Relaxed surfaces of WAl3 (C2/m)

Miller indices refer to the conventional cell with roughly a = 9.1 Å, b = 3.6 Å, c = 43.4 Å, beta = 91.5°. A slab's termination, or an adsorbate's site, needn't be the most stable one. Unless it was free, the lattice is the bulk crystal's, which may come from another functional.

A (001) slab (36 Al and 12 W atoms), relaxed in RPBE:
48
Lattice="3.7005 0 0 -1.8503 4.614 0 0 0 57.8366" pbc="T T F"
Al 0 3.366 7.543
Al 0 0.768 8.399
Al 1.85 2.66 9.407
Al 0 4.541 10.416
W 0 1.788 11.028
Al 1.85 3.671 12.178
Al 1.85 1.041 13.045
W 0 2.91 14.073
Al 0 0.21 14.856
Al 1.85 2.158 15.781
Al 0 4.1 16.705
W 0 1.389 17.468
Al 1.85 3.263 18.522
Al 1.85 0.634 19.392
W 0 2.506 20.521
Al 1.85 4.396 21.189
Al 1.85 1.678 22.143
Al 0 3.651 23.043
W 0 0.966 23.94
Al 1.85 2.893 24.835
Al 1.85 0.252 25.73
Al 0 2.145 26.69
W 1.85 4.044 27.356
Al 1.85 1.31 28.49
Al 0 3.304 29.347
W 0 0.57 30.481
Al 1.85 2.469 31.146
Al 0 4.362 32.106
Al 0 1.721 33.002
W 1.85 3.648 33.896
Al 1.85 0.963 34.794
Al 0 2.936 35.694
Al 0 0.218 36.648
W 1.85 2.108 37.316
Al 0 3.98 38.445
Al 0 1.351 39.315
W 1.85 3.225 40.369
Al 1.85 0.514 41.131
Al 0 2.456 42.056
Al 1.85 4.404 42.98
W 1.85 1.704 43.764
Al 0 3.573 44.792
Al 0 0.943 45.659
W 1.85 2.826 46.808
Al 1.85 0.073 47.42
Al 0 1.954 48.43
Al 1.85 3.846 49.437
Al 1.85 1.248 50.294

A (001) slab with CO added as an adsorbate (108 Al, 1 C, 1 O and 36 W atoms), relaxed in RPBE with the first 72 atoms held:
146
Lattice="-5.5508 4.614 0 -5.5508 -4.614 0 0 0 57.8366" pbc="T T F"
Al -9.251 -1.248 6.293
Al -5.551 -1.248 6.293
Al -1.85 -1.248 6.293
Al -5.551 -3.846 7.149
Al -7.401 0.768 7.149
Al -3.701 0.768 7.149
Al -7.401 -1.954 8.157
Al -3.701 -1.954 8.157
Al -5.551 2.66 8.157
Al -9.251 -0.073 9.166
Al -5.551 -0.073 9.166
Al -1.85 -0.073 9.166
W -5.551 -2.826 9.778
W -7.401 1.788 9.778
W -3.701 1.788 9.778
Al -7.401 -0.943 10.928
Al -3.701 -0.943 10.928
Al -5.551 3.671 10.928
Al -9.251 1.041 11.795
Al -5.551 1.041 11.795
Al -1.85 1.041 11.795
W -5.551 -1.704 12.823
W -7.401 2.91 12.823
W -3.701 2.91 12.823
Al -5.551 -4.404 13.606
Al -7.401 0.21 13.606
Al -3.701 0.21 13.606
Al -7.401 -2.456 14.531
Al -3.701 -2.456 14.531
Al -5.551 2.158 14.531
Al -9.251 -0.514 15.455
Al -5.551 -0.514 15.455
Al -1.85 -0.514 15.455
W -5.551 -3.225 16.218
W -7.401 1.389 16.218
W -3.701 1.389 16.218
Al -7.401 -1.351 17.272
Al -3.701 -1.351 17.272
Al -5.551 3.263 17.272
Al -9.251 0.634 18.142
Al -5.551 0.634 18.142
Al -1.85 0.634 18.142
W -5.551 -2.108 19.271
W -7.401 2.506 19.271
W -3.701 2.506 19.271
Al -7.401 -0.218 19.939
Al -3.701 -0.218 19.939
Al -5.551 4.396 19.939
Al -7.401 -2.936 20.893
Al -3.701 -2.936 20.893
Al -5.551 1.678 20.893
Al -9.251 -0.963 21.793
Al -5.551 -0.963 21.793
Al -1.85 -0.963 21.793
W -5.551 -3.648 22.69
W -7.401 0.966 22.69
W -3.701 0.966 22.69
Al -7.401 -1.721 23.585
Al -3.701 -1.721 23.585
Al -5.551 2.893 23.585
Al -9.251 0.252 24.48
Al -5.551 0.252 24.48
Al -1.85 0.252 24.48
Al -5.551 -2.469 25.44
Al -7.401 2.145 25.44
Al -3.701 2.145 25.44
W -7.401 -0.57 26.106
W -3.701 -0.57 26.106
W -5.551 4.044 26.106
Al -9.251 1.31 27.24
Al -5.551 1.31 27.24
Al -1.85 1.31 27.24
Al -9.251 -1.31 28.097
Al -5.551 -1.31 28.097
Al -1.85 -1.31 28.097
W -5.551 -4.042 29.232
W -7.401 0.572 29.232
W -3.701 0.572 29.232
Al -7.401 -2.144 29.896
Al -3.701 -2.144 29.896
Al -5.551 2.47 29.896
Al -9.251 -0.25 30.857
Al -5.551 -0.25 30.857
Al -1.85 -0.25 30.857
Al -5.551 -2.89 31.753
Al -7.401 1.724 31.752
Al -3.701 1.724 31.752
W -7.401 -0.963 32.647
W -3.701 -0.963 32.647
W -5.551 3.651 32.647
Al -9.251 0.967 33.545
Al -5.551 0.967 33.544
Al -1.85 0.967 33.545
Al -5.551 -1.674 34.445
Al -7.401 2.941 34.444
Al -3.7 2.941 34.444
Al -5.551 -4.391 35.4
Al -7.4 0.223 35.4
Al -3.701 0.223 35.4
W -7.402 -2.501 36.067
W -3.7 -2.501 36.067
W -5.551 2.114 36.064
Al -9.252 -0.626 37.197
Al -5.551 -0.627 37.197
Al -1.85 -0.626 37.197
Al -5.551 -3.254 38.066
Al -7.398 1.359 38.066
Al -3.704 1.359 38.066
W -7.402 -1.38 39.128
W -3.699 -1.38 39.128
W -5.551 3.235 39.129
Al -9.252 0.527 39.877
Al -5.551 0.52 39.882
Al -1.85 0.527 39.877
Al -5.551 -2.148 40.817
Al -7.402 2.462 40.807
Al -3.7 2.462 40.807
Al -7.413 -0.196 41.73
Al -3.689 -0.196 41.73
Al -5.551 4.416 41.723
W -7.405 -2.899 42.534
W -3.697 -2.899 42.534
W -5.551 1.702 42.502
Al -9.293 -1.054 43.545
Al -1.809 -1.054 43.545
Al -5.551 -1.021 43.528
Al -5.551 -3.663 44.4
Al -7.374 0.933 44.419
Al -3.728 0.933 44.419
W -7.411 -1.795 45.468
W -3.69 -1.795 45.468
W -5.551 2.771 45.611
Al -9.269 0.04 46.165
Al -5.551 0.044 46.199
Al -1.833 0.04 46.165
Al -5.551 -2.604 47.113
Al -7.505 1.908 47.239
Al -3.597 1.908 47.239
Al -7.46 -0.782 48.166
Al -3.641 -0.782 48.166
Al -5.551 3.713 48.197
Al -5.551 1.12 48.976
Al -9.57 1.235 49.165
Al -1.532 1.235 49.165
C -5.551 -3.536 50.721
O -5.551 -3.679 51.896

A (001) slab with CO added as an adsorbate (108 Al, 1 C, 1 O and 36 W atoms), relaxed in RPBE with the first 72 atoms held:
146
Lattice="-5.5508 4.614 0 -5.5508 -4.614 0 0 0 57.8366" pbc="T T F"
Al -9.251 -1.248 6.293
Al -5.551 -1.248 6.293
Al -1.85 -1.248 6.293
Al -5.551 -3.846 7.149
Al -7.401 0.768 7.149
Al -3.701 0.768 7.149
Al -7.401 -1.954 8.157
Al -3.701 -1.954 8.157
Al -5.551 2.66 8.157
Al -9.251 -0.073 9.166
Al -5.551 -0.073 9.166
Al -1.85 -0.073 9.166
W -5.551 -2.826 9.778
W -7.401 1.788 9.778
W -3.701 1.788 9.778
Al -7.401 -0.943 10.928
Al -3.701 -0.943 10.928
Al -5.551 3.671 10.928
Al -9.251 1.041 11.795
Al -5.551 1.041 11.795
Al -1.85 1.041 11.795
W -5.551 -1.704 12.823
W -7.401 2.91 12.823
W -3.701 2.91 12.823
Al -5.551 -4.404 13.606
Al -7.401 0.21 13.606
Al -3.701 0.21 13.606
Al -7.401 -2.456 14.531
Al -3.701 -2.456 14.531
Al -5.551 2.158 14.531
Al -9.251 -0.514 15.455
Al -5.551 -0.514 15.455
Al -1.85 -0.514 15.455
W -5.551 -3.225 16.218
W -7.401 1.389 16.218
W -3.701 1.389 16.218
Al -7.401 -1.351 17.272
Al -3.701 -1.351 17.272
Al -5.551 3.263 17.272
Al -9.251 0.634 18.142
Al -5.551 0.634 18.142
Al -1.85 0.634 18.142
W -5.551 -2.108 19.271
W -7.401 2.506 19.271
W -3.701 2.506 19.271
Al -7.401 -0.218 19.939
Al -3.701 -0.218 19.939
Al -5.551 4.396 19.939
Al -7.401 -2.936 20.893
Al -3.701 -2.936 20.893
Al -5.551 1.678 20.893
Al -9.251 -0.963 21.793
Al -5.551 -0.963 21.793
Al -1.85 -0.963 21.793
W -5.551 -3.648 22.69
W -7.401 0.966 22.69
W -3.701 0.966 22.69
Al -7.401 -1.721 23.585
Al -3.701 -1.721 23.585
Al -5.551 2.893 23.585
Al -9.251 0.252 24.48
Al -5.551 0.252 24.48
Al -1.85 0.252 24.48
Al -5.551 -2.469 25.44
Al -7.401 2.145 25.44
Al -3.701 2.145 25.44
W -7.401 -0.57 26.106
W -3.701 -0.57 26.106
W -5.551 4.044 26.106
Al -9.251 1.31 27.24
Al -5.551 1.31 27.24
Al -1.85 1.31 27.24
Al -9.251 -1.309 28.097
Al -5.551 -1.309 28.097
Al -1.85 -1.309 28.097
W -5.551 -4.042 29.232
W -7.401 0.573 29.232
W -3.7 0.573 29.232
Al -7.401 -2.143 29.897
Al -3.7 -2.143 29.897
Al -5.551 2.471 29.897
Al -9.251 -0.249 30.857
Al -5.551 -0.248 30.857
Al -1.85 -0.248 30.857
Al -5.551 -2.889 31.753
Al -7.401 1.725 31.753
Al -3.7 1.725 31.753
W -7.401 -0.961 32.647
W -3.7 -0.961 32.647
W -5.551 3.653 32.647
Al -9.251 0.968 33.545
Al -5.551 0.969 33.545
Al -1.85 0.969 33.546
Al -5.551 -1.671 34.445
Al -7.401 2.943 34.445
Al -3.7 2.943 34.446
Al -5.55 -4.389 35.402
Al -7.401 0.225 35.401
Al -3.701 0.226 35.401
W -7.401 -2.498 36.067
W -3.7 -2.498 36.066
W -5.552 2.117 36.068
Al -9.249 -0.624 37.199
Al -5.551 -0.625 37.198
Al -1.852 -0.624 37.198
Al -5.548 -3.252 38.066
Al -7.403 1.361 38.067
Al -3.7 1.362 38.067
W -7.399 -1.379 39.13
W -3.7 -1.377 39.129
W -5.55 3.236 39.125
Al -9.252 0.523 39.883
Al -5.549 0.526 39.88
Al -1.849 0.529 39.88
Al -5.553 -2.148 40.818
Al -7.4 2.468 40.805
Al -3.698 2.466 40.816
Al -7.396 -0.193 41.733
Al -3.697 -0.197 41.727
Al -5.558 4.42 41.729
W -7.403 -2.9 42.548
W -3.696 -2.904 42.51
W -5.555 1.711 42.513
Al -1.864 -1.052 43.546
Al -9.272 -1.028 43.532
Al -5.514 -1.038 43.552
Al -5.522 -3.669 44.43
Al -7.403 0.938 44.419
Al -3.739 0.941 44.409
W -7.381 -1.801 45.462
W -5.558 2.83 45.504
W -3.734 -1.818 45.59
Al -1.851 0.052 46.145
Al -9.254 0.048 46.187
Al -5.554 0.037 46.237
Al -7.38 1.913 47.15
Al -3.662 1.914 47.094
Al -5.654 -2.662 47.316
Al -7.517 -0.789 48.163
Al -3.567 -0.752 48.218
Al -5.517 3.618 48.2
Al -5.492 1.076 49.006
Al -9.142 1.232 49.041
C -5.54 -3.837 49.152
Al -2.113 1.343 49.279
O -6.275 -3.62 50.342

A (001) slab with CO added as an adsorbate (108 Al, 1 C, 1 O and 36 W atoms), relaxed in RPBE with the first 72 atoms held:
146
Lattice="-5.5508 4.614 0 -5.5508 -4.614 0 0 0 57.8366" pbc="T T F"
Al -9.251 -1.248 6.293
Al -5.551 -1.248 6.293
Al -1.85 -1.248 6.293
Al -5.551 -3.846 7.149
Al -7.401 0.768 7.149
Al -3.701 0.768 7.149
Al -7.401 -1.954 8.157
Al -3.701 -1.954 8.157
Al -5.551 2.66 8.157
Al -9.251 -0.073 9.166
Al -5.551 -0.073 9.166
Al -1.85 -0.073 9.166
W -5.551 -2.826 9.778
W -7.401 1.788 9.778
W -3.701 1.788 9.778
Al -7.401 -0.943 10.928
Al -3.701 -0.943 10.928
Al -5.551 3.671 10.928
Al -9.251 1.041 11.795
Al -5.551 1.041 11.795
Al -1.85 1.041 11.795
W -5.551 -1.704 12.823
W -7.401 2.91 12.823
W -3.701 2.91 12.823
Al -5.551 -4.404 13.606
Al -7.401 0.21 13.606
Al -3.701 0.21 13.606
Al -7.401 -2.456 14.531
Al -3.701 -2.456 14.531
Al -5.551 2.158 14.531
Al -9.251 -0.514 15.455
Al -5.551 -0.514 15.455
Al -1.85 -0.514 15.455
W -5.551 -3.225 16.218
W -7.401 1.389 16.218
W -3.701 1.389 16.218
Al -7.401 -1.351 17.272
Al -3.701 -1.351 17.272
Al -5.551 3.263 17.272
Al -9.251 0.634 18.142
Al -5.551 0.634 18.142
Al -1.85 0.634 18.142
W -5.551 -2.108 19.271
W -7.401 2.506 19.271
W -3.701 2.506 19.271
Al -7.401 -0.218 19.939
Al -3.701 -0.218 19.939
Al -5.551 4.396 19.939
Al -7.401 -2.936 20.893
Al -3.701 -2.936 20.893
Al -5.551 1.678 20.893
Al -9.251 -0.963 21.793
Al -5.551 -0.963 21.793
Al -1.85 -0.963 21.793
W -5.551 -3.648 22.69
W -7.401 0.966 22.69
W -3.701 0.966 22.69
Al -7.401 -1.721 23.585
Al -3.701 -1.721 23.585
Al -5.551 2.893 23.585
Al -9.251 0.252 24.48
Al -5.551 0.252 24.48
Al -1.85 0.252 24.48
Al -5.551 -2.469 25.44
Al -7.401 2.145 25.44
Al -3.701 2.145 25.44
W -7.401 -0.57 26.106
W -3.701 -0.57 26.106
W -5.551 4.044 26.106
Al -9.251 1.31 27.24
Al -5.551 1.31 27.24
Al -1.85 1.31 27.24
Al -9.251 -1.309 28.097
Al -5.551 -1.309 28.097
Al -1.85 -1.309 28.097
W -5.551 -4.041 29.232
W -7.401 0.573 29.232
W -3.701 0.573 29.232
Al -7.401 -2.141 29.897
Al -3.701 -2.141 29.897
Al -5.551 2.473 29.897
Al -9.251 -0.247 30.857
Al -5.551 -0.247 30.858
Al -1.85 -0.247 30.858
Al -5.551 -2.887 31.753
Al -7.401 1.727 31.753
Al -3.701 1.727 31.753
W -7.401 -0.959 32.648
W -3.701 -0.959 32.647
W -5.551 3.655 32.648
Al -9.251 0.972 33.546
Al -5.551 0.971 33.545
Al -1.85 0.971 33.545
Al -5.551 -1.668 34.445
Al -7.401 2.946 34.445
Al -3.701 2.946 34.445
Al -5.551 -4.385 35.401
Al -7.401 0.229 35.401
Al -3.701 0.229 35.401
W -7.401 -2.495 36.066
W -3.701 -2.494 36.069
W -5.551 2.119 36.066
Al -9.251 -0.622 37.198
Al -5.553 -0.621 37.198
Al -1.849 -0.621 37.198
Al -5.553 -3.249 38.067
Al -7.399 1.365 38.067
Al -3.701 1.365 38.067
W -7.402 -1.374 39.127
W -3.701 -1.375 39.124
W -5.55 3.24 39.127
Al -9.251 0.533 39.881
Al -5.551 0.529 39.882
Al -1.85 0.529 39.882
Al -5.551 -2.142 40.812
Al -7.401 2.472 40.812
Al -3.701 2.469 40.807
Al -7.407 -0.191 41.73
Al -3.701 -0.194 41.733
Al -5.545 4.423 41.73
W -7.403 -2.894 42.517
W -3.701 -2.895 42.53
W -5.548 1.72 42.517
Al -5.567 -1.024 43.536
Al -1.834 -1.024 43.536
Al -9.251 -1.041 43.551
Al -5.566 -3.659 44.41
Al -3.701 0.942 44.42
Al -7.386 0.955 44.41
W -3.701 -1.751 45.479
W -7.393 -1.802 45.559
W -5.559 2.812 45.559
Al -9.251 0.049 46.177
Al -5.564 0.067 46.189
Al -1.837 0.067 46.189
Al -5.485 -2.651 47.176
Al -3.701 1.917 47.177
Al -7.467 1.963 47.176
Al -3.701 -0.855 48.167
Al -7.401 -0.814 48.207
Al -5.551 3.8 48.207
Al -5.563 1.187 49.015
Al -1.838 1.187 49.015
Al -9.251 1.089 49.053
C -9.251 0.221 50.874
O -9.251 -0.262 51.927
